Relaxed structures: amorphous SiO2/HfO2 with an oxide layer of 75% Te and 25% Ti

Each slab has the added oxide between SiO2 below and HfO2 above. Learned potentials melted, quenched and relaxed it. DFT then relaxed only its middle, for up to 12 steps.

A slab (Hf24O112Si24Te6Ti2), relaxed in r2SCAN:
168
Lattice="10.5 0 0 0 10.5 0 0 0 30" pbc="T T F"
O 4.413 2.258 5.333
O 3.94 5.146 5.383
O 2.058 3.404 5.522
O 4.41 7.723 5.638
O 5.436 10.142 5.725
O 2.868 0.084 5.794
O 1.858 6.798 5.793
O 9.622 7.086 5.841
Si 3.628 3.621 5.867
O 0.536 1.276 6.031
O 7.02 7.79 5.999
Si 4.308 0.776 6.082
Si 3.434 6.524 6.119
O 0.703 9.109 6.212
Si 5.616 8.594 6.288
O 10.113 3.799 6.363
Si 0.883 2.815 6.451
O 7.891 5.193 6.472
Si 0.564 7.515 6.469
Si 1.424 10.497 6.531
Si 8.194 6.815 6.593
Si 8.693 3.921 7.136
O 8.135 2.381 7.184
O 3.928 3.719 7.456
O 4.317 1.161 7.674
O 3.536 6.479 7.729
O 5.439 8.671 7.905
O 1.507 2.741 7.968
O 0.491 7.145 8.066
O 1.609 0.13 8.152
O 6.822 0.281 8.202
O 8.406 7.182 8.173
Si 4.563 2.6 8.411
Si 7.302 1.797 8.468
O 6.127 2.892 8.508
O 8.848 4.271 8.697
Si 1.221 1.483 8.955
O 10.133 1.543 9.143
Si 9.74 7.282 9.112
Si 6.03 9.64 9.056
Si 3.659 6.54 9.305
O 5.238 6.562 9.772
O 4.089 2.654 9.928
O 2.772 7.769 9.941
O 9.79 8.728 9.851
O 7.817 1.713 10.015
O 3.045 5.214 10.012
O 4.814 10.154 10.02
O 7.076 8.947 10.083
O 9.694 6.094 10.248
Si 8.835 4.686 10.255
O 1.859 1.582 10.44
Si 9.344 1.804 10.526
O 7.301 4.991 10.725
O 9.488 3.372 11.033
Si 6.038 5.953 11.065
Si 3.162 2.236 11.165
Si 9.949 9.367 11.337
O 9.831 0.509 11.42
Si 2.355 7.968 11.509
Si 3.268 5.107 11.622
Si 4.546 10.138 11.633
Si 7.078 8.711 11.691
O 0.885 8.684 11.806
O 4.877 5.211 11.944
O 6.628 7.183 11.946
O 3.925 1.093 12.041
O 2.812 3.589 12.019
O 3.47 9.004 12.087
O 2.506 6.468 12.205
O 8.616 8.943 12.244
O 5.985 9.753 12.318
O 9.615 5.327 13.632
O 7.334 7.907 14.75
O 10.46 10.258 14.71
Te 1.454 8.654 14.914
O 7.264 0.519 14.996
Te 6.823 6.064 14.984
O 10.229 7.732 14.99
Hf 8.537 9.523 14.99
Te 10.158 5.722 15.287
O 2.268 7.041 15.547
O 5.271 6.501 15.892
O 2.088 1.557 16.011
O 9.258 2.086 15.993
O 6.696 3.735 16.038
Ti 7.436 2.046 16.102
O 8.439 5.874 16.15
Te 3.702 0.665 16.328
O 4.99 1.982 16.475
O 2.665 4.388 16.506
Hf 0.217 0.866 16.594
O 1.647 9.488 16.591
Ti 3.35 5.958 16.766
O 9.011 9.739 16.835
O 7.208 1.95 17.934
Hf 5.537 3.533 17.961
O 0.496 2.445 18.097
O 4.651 5.388 18.122
O 7.405 7.499 18.132
Te 5.806 8.604 18.131
O 3.441 0.266 18.197
O 2.278 6.045 18.287
O 3.729 8.024 18.251
O 3.648 2.918 18.487
Hf 1.915 3.927 18.538
O 0.058 5.047 18.465
O 0.303 7.96 18.468
O 0.266 10.469 18.473
Te 8.961 3.862 18.653
O 7.163 4.696 18.682
Hf 9.069 9.038 18.817
Hf 2.024 9.066 18.778
O 7.119 9.908 18.785
O 5.627 2.515 19.808
Hf 3.753 6.44 19.839
O 5.583 7.762 19.841
Hf 7.088 1.103 19.92
Hf 7.194 6.316 19.948
Hf 0.379 6.514 19.916
Hf 0.316 1.339 19.971
Hf 3.766 1.47 19.974
O 8.971 2.412 19.99
O 1.929 2.497 20.206
O 8.979 7.525 20.157
O 8.982 5.036 20.331
O 2.075 7.716 20.286
O 2.035 10.435 20.349
O 5.342 0.098 20.428
O 2.04 5.088 20.403
O 9.039 10.4 20.37
O 5.442 5.343 20.519
O 0.228 1.092 22.056
O 3.729 1.089 22.053
O 7.23 1.089 22.053
O 0.228 6.342 22.063
O 3.728 6.34 22.058
O 7.233 6.339 22.061
O 0.231 3.816 22.256
O 3.729 3.816 22.254
O 7.232 3.814 22.253
O 0.231 9.065 22.253
O 3.731 9.064 22.25
O 7.235 9.063 22.253
Hf 1.98 4.931 22.546
Hf 5.482 4.928 22.544
Hf 8.981 4.93 22.547
Hf 1.981 10.179 22.538
Hf 5.483 10.177 22.538
Hf 8.982 10.179 22.54
Hf 0.23 2.342 23.642
Hf 3.73 2.34 23.639
Hf 7.231 2.34 23.64
Hf 0.231 7.595 23.646
Hf 3.731 7.593 23.642
Hf 7.233 7.592 23.644
O 1.983 1.048 24.009
O 5.481 1.048 24.007
O 8.978 1.047 24.012
O 1.986 6.299 24.018
O 5.478 6.3 24.013
O 8.979 6.297 24.021
O 1.979 3.488 24.069
O 5.481 3.488 24.067
O 8.981 3.488 24.069
O 1.98 8.741 24.066
O 5.483 8.741 24.065
O 8.983 8.739 24.069

A slab (Hf24O112Si24Te6Ti2), relaxed in r2SCAN:
168
Lattice="10.5 0 0 0 10.5 0 0 0 30" pbc="T T F"
O 0.461 9.756 5.292
O 0.655 1.933 5.397
O 9.621 7.134 5.487
O 3.019 0.403 5.725
O 9.746 4.379 5.791
Si 1.363 0.512 5.901
Si 9.87 8.713 5.986
O 8.379 9.39 5.975
Si 10.28 2.947 6.382
Si 9.252 5.818 6.435
O 5.738 10.232 6.405
O 7.651 5.815 6.84
O 3.642 8.702 6.843
Si 4.124 10.233 6.782
O 8.962 2.128 6.92
O 4.944 6.432 6.918
Si 7.14 9.61 7.032
O 2.16 6.698 7.381
O 0.056 8.493 7.438
O 1.25 0.537 7.518
Si 6.43 6.566 7.633
Si 3.674 7.267 7.554
O 0.745 3.134 7.698
O 6.796 8.162 7.696
O 10.139 5.967 7.791
Si 0.728 7.141 8.034
O 7.773 0.113 8.146
O 4.055 0.388 8.276
Si 8.644 1.46 8.372
Si 0.999 1.764 8.554
O 3.961 7.389 9.149
O 10.048 1.271 9.158
O 6.143 5.999 9.155
O 7.771 2.548 9.265
O 0.907 7.517 9.62
Si 4.652 0.376 9.781
O 1.974 1.982 9.779
O 5.458 1.735 9.984
Si 4.907 6.404 10.054
O 5.626 9.58 10.062
Si 6.884 2.196 10.6
O 4.266 5.026 10.574
O 3.524 0.272 10.93
O 7.742 0.961 11.204
Si 1.569 2.252 11.319
O 5.495 7.231 11.32
O 0.157 3.048 11.434
Ti 1.344 7.597 11.399
O 2.167 6.009 11.509
Si 5.911 8.81 11.46
Si 3.179 4.779 11.745
O 6.483 3.183 11.842
O 2.722 3.258 11.823
O 7.4 9.025 12.023
O 2.374 8.884 12.241
O 1.358 0.935 12.262
Si 3.464 10.126 12.43
Si 7.89 0.025 12.512
O 0.055 7.192 12.61
O 4.902 9.296 12.622
Si 10.128 3.505 12.903
O 8.62 3.973 12.87
O 9.46 10.427 12.873
O 3.803 5.024 13.229
O 0.615 4.677 13.408
Si 0.237 0.71 13.469
O 3.74 0.685 13.616
Ti 6.928 3.76 13.571
O 6.299 5.512 13.64
O 6.951 0.648 13.65
O 10.312 2.232 13.921
Si 0.333 6.203 13.869
Te 4.761 6.493 13.889
O 1.714 6.658 14.6
O 0.885 10.426 14.688
Hf 5.338 0.52 14.892
O 5.841 2.748 14.875
O 9.645 6.175 14.915
O 7.837 4.254 15.305
O 4.052 6.059 15.614
O 6.627 9.431 15.625
O 4.013 9.679 15.73
O 7.362 6.854 15.814
O 9.472 8.89 15.796
Si 8.478 5.619 15.878
Si 2.449 6.376 16.007
O 9.451 0.923 16.486
Te 0.456 10.005 16.601
Te 7.82 8.509 16.69
O 2.512 7.832 16.773
O 5.463 1.25 16.888
Te 6.347 2.999 16.852
O 1.402 1.462 16.999
Te 10.404 2.528 16.962
O 1.828 5.365 17.048
Te 4.288 8.479 17.137
O 9.002 5.428 17.368
O 5.102 4.222 17.487
O 3.842 9.636 18.533
O 10.078 9.823 18.524
O 9.85 2.181 18.764
O 3.716 7.051 18.928
O 7 9.771 18.924
O 3.815 1.835 19.004
Hf 1.778 5.935 19.047
O 6.982 6.988 19.045
O 0.022 7.115 19.024
O 6.999 1.809 19.051
O 7.115 4.539 19.141
Hf 8.625 0.422 19.347
Hf 5.276 0.577 19.262
Hf 5.287 5.549 19.382
Hf 8.834 5.702 19.403
O 0.369 4.574 19.467
O 3.218 4.653 19.62
Hf 6.974 8.335 20.541
Hf 0.088 8.453 20.513
O 1.803 9.434 20.513
Hf 3.598 2.937 20.555
Hf 10.437 3.007 20.616
Hf 7.065 3.143 20.613
Hf 3.49 8.392 20.551
O 5.204 9.51 20.702
O 5.327 4.184 20.833
O 8.792 9.514 20.765
O 8.812 4.246 20.892
O 8.818 1.676 21.013
O 1.737 2.171 21.006
O 1.833 6.912 20.958
O 5.298 6.929 21.019
O 8.756 6.998 21.011
O 5.352 1.671 21.054
O 0.04 2.884 22.693
O 3.537 2.885 22.691
O 7.039 2.886 22.691
O 0.043 8.137 22.687
O 3.541 8.136 22.689
O 7.043 8.137 22.688
O 0.04 0.357 22.887
O 3.54 0.358 22.884
O 7.042 0.36 22.885
O 0.037 5.609 22.887
O 3.541 5.609 22.886
O 7.038 5.608 22.886
Hf 1.789 1.472 23.175
Hf 5.291 1.473 23.173
Hf 8.791 1.474 23.176
Hf 1.789 6.722 23.171
Hf 5.29 6.724 23.172
Hf 8.787 6.722 23.173
Hf 0.039 4.136 24.277
Hf 3.539 4.136 24.276
Hf 7.037 4.136 24.275
Hf 0.04 9.384 24.274
Hf 3.54 9.386 24.273
Hf 7.041 9.387 24.273
O 1.79 2.841 24.648
O 5.289 2.84 24.645
O 8.791 2.842 24.648
O 1.789 8.091 24.642
O 5.292 8.092 24.643
O 8.79 8.091 24.644
O 1.79 0.032 24.701
O 5.289 0.032 24.698
O 8.789 0.033 24.702
O 1.789 5.282 24.698
O 5.289 5.282 24.7
O 8.786 5.282 24.701

A slab (Hf24O112Si24Te6Ti2), relaxed in r2SCAN:
168
Lattice="10.5 0 0 0 10.5 0 0 0 30" pbc="T T F"
O 3.448 8.718 5.238
O 0.634 7.739 5.392
O 6.03 9.548 5.367
O 8.596 8.468 5.726
O 4.009 0.845 5.834
Si 4.506 9.771 5.949
O 7.993 0.663 5.999
Si 2.166 7.961 5.963
O 9.42 3.087 6.117
Si 7.485 9.611 6.14
O 9.349 5.873 6.209
O 2.666 6.396 6.19
O 3.148 3.468 6.301
Si 9.773 7.464 6.282
O 10.472 0.589 6.383
Si 9.185 1.55 6.677
Si 3.411 1.947 6.896
Si 9.834 4.478 6.923
Si 2.521 4.906 6.898
O 0.948 4.583 7.072
O 1.863 9.152 7.078
Si 1.078 0.036 7.439
O 4.611 9.432 7.546
O 2.069 1.305 7.555
O 7.209 9.273 7.703
O 10.144 7.732 7.859
O 4.399 2.02 8.194
O 8.902 1.745 8.277
O 3.348 5.159 8.255
O 9.188 4.302 8.411
Si 5.838 8.989 8.501
O 0.243 10.16 8.779
O 6.735 3.281 8.935
O 5.655 7.423 8.889
Si 8.369 3.058 9.107
Si 10.373 8.622 9.154
Si 5.264 2.676 9.407
Si 3.461 5.042 9.862
O 5.591 9.788 9.866
O 1.025 7.859 9.959
O 8.988 8.648 9.982
O 4.154 3.615 10.142
Si 5.787 6.897 10.446
O 5.707 1.7 10.597
O 8.811 2.791 10.639
O 2.061 5.474 10.559
O 4.458 6.047 10.581
Si 6.009 0.225 11.105
O 7.121 6.221 11.051
Si 1.433 6.862 11.152
O 7.578 10.434 11.33
Si 8.708 9.313 11.4
O 5.623 7.969 11.747
O 0.715 2.274 11.788
Si 9.618 2.665 12.043
O 0.156 6.399 12.01
O 10.085 9.992 11.958
O 2.396 7.817 12.063
O 2.351 0.132 12.259
O 5.258 0.118 12.525
O 8.413 8.209 12.554
O 9.517 4.125 12.737
Si 1.752 1.547 12.806
Te 6.886 7.155 12.968
Si 2.297 9.143 12.992
O 9.016 1.569 13.095
Si 10.459 5.339 13.22
O 2.815 2.559 13.504
O 1.42 4.752 13.597
Te 9.948 10.434 13.831
O 3.659 9.053 13.901
Si 5.141 9.762 13.884
O 0.986 9.082 13.955
O 0.86 1.139 14.138
O 6.394 8.775 14.091
Si 2.299 3.755 14.516
O 9.839 6.112 14.479
O 3.547 4.643 15.059
O 5.304 6.473 15.08
O 5.049 0.221 15.223
Te 3.398 6.509 15.556
O 1.512 3.177 15.809
O 7.422 4.44 16.11
O 8.033 7.015 16.13
Te 3.415 0.141 16.292
Ti 10.043 6.378 16.293
O 1.433 5.943 16.41
Hf 6.262 6.13 16.8
Te 8 8.839 16.913
Te 6.769 3.073 17.189
O 9.889 8.048 17.23
O 3.659 9.052 17.185
Ti 1.286 4.2 17.346
O 9.833 4.895 17.261
O 4.107 6.49 17.306
O 6.247 8.165 17.374
O 4.096 1.314 17.54
O 5.38 4.312 17.484
O 2.814 4.213 18.144
O 7.853 3.426 18.715
O 8.267 9.317 18.745
O 0.447 3.314 18.912
O 5.854 6.303 19.024
Hf 4.669 8.201 18.966
O 8.438 6.46 19.145
O 0.494 9.711 19.14
O 5.805 9.998 19.132
O 0.492 6.311 19.235
O 5.34 2.815 19.431
Hf 9.482 4.75 19.404
Hf 4.377 4.813 19.384
Hf 9.86 8.101 19.475
Hf 4.463 0.935 19.565
O 3.439 6.75 19.85
O 3.406 9.557 19.905
O 2.66 1.444 20.214
O 8.01 1.199 20.57
Hf 1.395 2.897 20.688
Hf 6.952 2.856 20.726
O 2.822 4.405 20.735
Hf 7.069 6.452 20.716
Hf 7.176 9.896 20.661
Hf 1.587 10.103 20.651
Hf 1.772 6.215 20.764
O 8.134 4.573 20.92
O 5.746 8.122 20.969
O 8.396 8.224 20.994
O 5.593 4.782 21.139
O 0.734 8.116 21.145
O 0.39 1.202 21.248
O 0.27 4.66 21.175
O 5.573 1.069 21.254
O 1.553 2.916 22.833
O 6.802 2.905 22.834
O 1.555 6.404 22.828
O 6.804 6.408 22.831
O 1.555 9.907 22.832
O 6.805 9.901 22.833
O 4.277 2.905 23.027
O 9.525 2.91 23.024
O 4.279 6.405 23.024
O 9.528 6.407 23.021
O 4.279 9.904 23.024
O 9.53 9.91 23.027
Hf 0.143 1.161 23.317
Hf 5.394 1.154 23.318
Hf 0.146 4.659 23.314
Hf 5.394 4.656 23.317
Hf 0.146 8.156 23.312
Hf 5.397 8.154 23.317
Hf 2.809 2.906 24.416
Hf 8.059 2.907 24.417
Hf 2.81 6.404 24.413
Hf 8.062 6.405 24.414
Hf 2.81 9.903 24.415
Hf 8.06 9.905 24.416
O 1.516 1.162 24.786
O 3.957 1.153 24.84
O 6.766 1.156 24.787
O 9.207 1.158 24.842
O 1.518 4.662 24.79
O 3.959 4.655 24.841
O 6.769 4.659 24.787
O 9.21 4.657 24.84
O 1.518 8.156 24.784
O 3.959 8.154 24.841
O 6.769 8.157 24.791
O 9.21 8.155 24.837

A slab (Hf24O112Si24Te6Ti2), relaxed in r2SCAN:
168
Lattice="10.5 0 0 0 10.5 0 0 0 30" pbc="T T F"
O 0.962 0.732 5.426
O 6.463 9.793 5.372
O 8.982 10.395 5.433
O 8.366 7.775 5.61
O 3.79 0.089 5.654
O 9.45 2.54 5.674
O 7.145 3.904 5.753
Si 9.97 1.032 6.033
O 9.337 5.275 5.983
Si 7.912 9.303 5.951
O 4.889 5.607 6.056
O 4.597 8.189 6.101
Si 5.062 9.721 6.21
Si 2.286 0.317 6.29
O 4.737 3.018 6.296
Si 8.681 3.822 6.321
Si 5.747 4.28 6.488
Si 9.066 6.73 6.665
Si 4.341 6.861 6.961
O 0.046 7.358 6.995
O 1.889 9.407 7.002
O 2.49 1.681 7.163
O 2.732 6.909 7.307
Si 3.699 2.698 7.486
O 9.979 0.842 7.649
Si 1.471 7.931 7.559
O 7.829 9.237 7.585
O 5.452 10.163 7.749
O 8.748 3.639 7.941
O 8.011 6.479 7.925
O 3.157 4.156 8.026
O 6.177 4.528 8.039
O 5.326 6.929 8.271
Si 6.609 5.971 8.645
Si 6.807 9.943 8.639
O 4.516 2.015 8.705
O 0.675 4.201 8.665
O 7.642 0.761 9.099
Si 9.281 0.81 9.108
O 1.274 8.278 9.137
Si 9.749 3.673 9.216
Si 2.162 4.368 9.277
O 9.741 2.178 9.849
O 9.796 9.976 9.845
O 6.475 9.001 9.905
O 2.268 5.824 9.991
O 6.821 5.801 10.203
Si 0.132 8.651 10.21
Si 3.952 2.227 10.268
O 2.587 3.149 10.261
O 9.68 7.338 10.29
O 9.408 4.689 10.428
O 4.131 7.781 10.395
Si 3.288 6.543 11.047
Si 5.442 8.487 11.047
O 3.501 0.898 11.081
O 5.074 2.953 11.18
Si 9.602 6.051 11.257
O 4.202 5.343 11.543
O 0.737 8.931 11.673
Si 6.822 6.014 11.806
O 5.152 9.721 12.017
O 6.098 7.417 12.058
Si 4.882 4.096 12.336
O 8.347 6.235 12.258
O 2.635 7.235 12.336
O 0.272 6.035 12.393
Si 3.958 0.203 12.495
O 6.358 4.725 12.634
Si 1.813 8.532 12.807
O 2.723 9.823 13.084
O 4.561 1.089 13.668
O 4.139 3.671 13.656
Te 10.25 6.652 14.185
O 1.071 8.057 14.185
Te 7.139 10.242 14.348
O 6.466 8.565 14.702
O 8.964 9.834 14.72
O 0.574 5.289 15.013
Ti 4.312 2.38 15.089
O 5.822 2.807 15.824
O 2.742 3.225 15.886
Te 10.274 2.986 15.993
O 7.158 0.524 16.096
O 8.434 3.309 16.054
O 4.019 0.862 16.317
Te 6.444 7.277 16.489
Te 2.773 4.875 16.812
Hf 9.015 9.954 16.786
O 4.632 5.135 16.854
O 4.963 8.264 16.921
O 10.132 1.351 17.028
O 7.819 8.391 17.132
Te 2.494 0.248 17.183
Hf 7.142 2.281 17.29
O 0.338 4.076 17.383
O 0.002 8.908 17.395
O 3.022 9.391 18.443
O 8.251 0.403 18.503
O 3.03 4.023 18.509
O 6.292 6.636 18.478
O 6.01 3.232 18.617
O 2.461 1.337 18.679
O 8.578 3.038 18.762
O 0.969 6.439 18.834
O 9.013 6.462 18.933
O 5.723 10.221 18.948
Hf 4.961 4.998 19.006
O 3.744 6.649 19.005
Hf 4.906 8.449 19.037
Hf 10.314 8.104 19.215
Ti 9.856 1.393 19.302
Hf 10.233 4.768 19.306
O 0.388 10.407 19.605
O 0.506 2.746 19.74
Hf 2.424 3.117 20.322
Hf 7.578 6.692 20.338
Hf 7.159 10.306 20.319
Hf 7.326 3.179 20.431
Hf 2.327 6.557 20.393
Hf 2.334 10.129 20.355
O 6.364 5.011 20.495
O 6.361 8.305 20.498
O 1.238 8.278 20.601
O 1.208 4.851 20.697
O 8.893 8.416 20.689
O 8.882 1.375 20.834
O 6.345 1.522 20.771
O 3.75 4.73 20.791
O 8.887 4.788 20.849
O 3.69 8.572 20.787
O 3.283 1.372 20.938
O 2.468 3.128 22.504
O 7.721 3.14 22.483
O 2.47 6.626 22.497
O 7.723 6.638 22.48
O 2.467 10.138 22.497
O 7.72 10.144 22.483
O 4.993 3.138 22.686
O 10.246 3.138 22.696
O 4.994 6.636 22.677
O 10.248 6.641 22.688
O 4.991 10.14 22.681
O 10.245 10.14 22.692
Hf 3.873 1.388 22.983
Hf 9.13 1.39 22.975
Hf 3.876 4.886 22.982
Hf 9.131 4.89 22.971
Hf 3.877 8.386 22.974
Hf 9.132 8.39 22.972
Hf 1.211 3.135 24.088
Hf 6.465 3.14 24.068
Hf 1.213 6.635 24.081
Hf 6.464 6.639 24.063
Hf 1.213 10.136 24.084
Hf 6.461 10.141 24.066
O 7.752 1.394 24.44
O 7.752 4.894 24.435
O 2.504 8.381 24.445
O 7.752 8.39 24.433
O 0.061 1.387 24.512
O 2.504 1.38 24.461
O 5.312 1.39 24.502
O 0.06 4.89 24.508
O 2.503 4.884 24.456
O 5.313 4.893 24.502
O 0.062 8.388 24.509
O 5.313 8.39 24.495

A slab (Hf24O112Si24Te6Ti2), relaxed in r2SCAN:
168
Lattice="10.5 0 0 0 10.5 0 0 0 30" pbc="T T F"
O 3.967 4.629 5.333
O 3.258 1.998 5.568
O 1.226 3.705 5.624
O 4.621 7.228 5.666
Si 2.859 3.557 5.928
O 6.643 5.344 5.996
Si 5.016 5.669 6.08
O 6.356 9.007 6.33
O 9.648 1.973 6.396
O 9.304 4.615 6.376
O 8.404 7.239 6.434
O 3.869 9.921 6.384
Si 10.417 3.417 6.606
Si 4.815 8.59 6.6
O 8.76 9.915 6.557
Si 3.644 0.997 6.815
Si 8.084 5.656 6.761
Si 7.81 8.662 6.962
Si 8.967 0.831 7.345
O 5.014 1.647 7.403
O 2.965 3.715 7.539
O 4.716 5.544 7.657
O 7.546 1.38 7.903
O 2.458 1.23 7.957
O 0.539 3.223 8.125
O 4.599 8.04 8.129
O 2.336 6.853 8.313
O 8.011 5.58 8.389
Si 2.073 2.758 8.491
O 9.85 0.458 8.639
Si 6.07 1.26 8.55
Si 3.93 6.607 8.555
O 7.625 8.585 8.595
O 5.637 10.237 8.919
O 10.43 6.488 9.113
O 0.984 8.976 9.205
Si 1.262 7.388 9.411
Si 9.041 5.799 9.639
O 5.835 2.395 9.692
Si 10.438 10.035 9.807
O 2.194 2.889 10.049
O 4.251 6.368 10.119
Si 7.914 8.43 10.171
O 9.469 4.453 10.44
Si 5.326 9.852 10.525
O 8.249 6.882 10.588
O 9.215 9.297 10.575
O 4.025 8.935 10.818
O 0.782 0.336 10.901
O 1.975 7.256 10.903
O 6.633 8.994 10.98
Si 3.591 7.407 11.197
Si 5.372 2.376 11.251
O 5.091 0.734 11.405
Si 2.371 3.133 11.616
O 4.009 3.235 11.707
Si 9.907 3.787 11.874
O 1.093 4.158 12.038
O 9.966 2.171 12.089
O 6.587 2.914 12.121
Si 0.64 1.056 12.326
O 2.055 1.851 12.558
O 4.125 7.02 12.662
O 8.673 4.27 12.823
O 5.822 5.056 13.156
Si 7.08 3.946 13.371
O 0.511 0.043 13.553
Si 5.287 6.49 13.705
O 6.611 7.506 13.754
O 5.984 10.226 13.902
Te 8.553 7.079 13.957
O 8.539 9.089 14.051
Te 4.606 0.932 14.402
O 6.905 2.938 14.61
O 3.24 10.028 14.577
O 7.678 5.397 14.69
O 0.83 8.115 14.711
O 0.352 5.221 15.113
Te 2.095 4.65 15.171
O 4.578 6.545 15.168
Te 1.364 9.82 15.191
Te 7.229 9.629 15.322
O 8.061 0.718 15.734
O 9.042 7.213 15.831
O 5.251 1.107 16.106
O 2.015 3.032 16.22
O 2.333 5.935 16.517
Hf 7.086 2.351 16.584
O 5.784 4.225 16.648
Te 7.168 5.536 16.6
Hf 0.44 6.912 16.64
O 8.424 4.106 16.73
Ti 3.915 7.383 16.835
O 2.15 8.502 16.797
O 5.201 8.617 16.856
Si 2.033 2.539 17.809
O 2.454 0.972 18.02
O 10.395 5.554 18.038
O 4.418 6.127 18.1
O 8.345 2.167 18.257
O 5.941 2.308 18.261
O 0.533 2.779 18.439
O 0.188 7.997 18.411
O 3.318 3.245 18.559
O 7.32 10.3 18.564
Hf 9.218 4.001 18.74
O 7.334 7.812 18.689
O 10.45 10.415 18.733
Hf 5.17 4.141 18.784
O 7.189 4.898 18.763
O 3.63 8.411 18.803
Hf 5.668 9.083 18.832
Hf 1.776 9.389 18.849
Ti 8.884 9.439 19.269
Hf 7.098 1.491 19.837
O 5.17 0.277 19.858
O 2.016 5.664 19.923
Hf 0.273 6.613 20.022
Hf 3.556 1.582 20.113
Hf 3.643 6.753 20.1
Hf 0.209 1.446 20.151
Hf 7.204 6.473 20.174
O 9.072 5.489 20.259
O 2.008 0.202 20.366
O 5.291 5.484 20.351
O 8.798 0.259 20.498
O 5.349 2.826 20.526
O 9.043 2.827 20.501
O 5.524 8.006 20.546
O 1.783 8.115 20.515
O 1.864 2.671 20.64
O 9.022 8.077 20.556
O 0.167 1.643 22.201
O 3.672 1.644 22.206
O 7.169 1.646 22.204
O 0.17 6.893 22.201
O 3.672 6.894 22.204
O 7.165 6.894 22.206
O 0.171 4.169 22.396
O 3.673 4.171 22.397
O 7.166 4.172 22.398
O 0.17 9.421 22.396
O 3.672 9.421 22.397
O 7.168 9.422 22.395
Hf 1.922 3.055 22.684
Hf 5.419 3.054 22.688
Hf 8.919 3.055 22.686
Hf 1.92 8.306 22.683
Hf 5.42 8.304 22.686
Hf 8.919 8.306 22.685
Hf 0.171 0.393 23.785
Hf 3.672 0.39 23.788
Hf 7.171 0.391 23.788
Hf 0.171 5.641 23.785
Hf 3.672 5.641 23.788
Hf 7.169 5.64 23.79
O 1.916 1.686 24.158
O 5.424 1.685 24.164
O 8.922 1.685 24.16
O 1.923 4.493 24.211
O 5.418 4.49 24.219
O 8.919 4.491 24.212
O 1.917 6.935 24.154
O 5.42 6.933 24.162
O 8.922 6.932 24.155
O 1.923 9.745 24.209
O 5.421 9.742 24.215
O 8.919 9.743 24.211
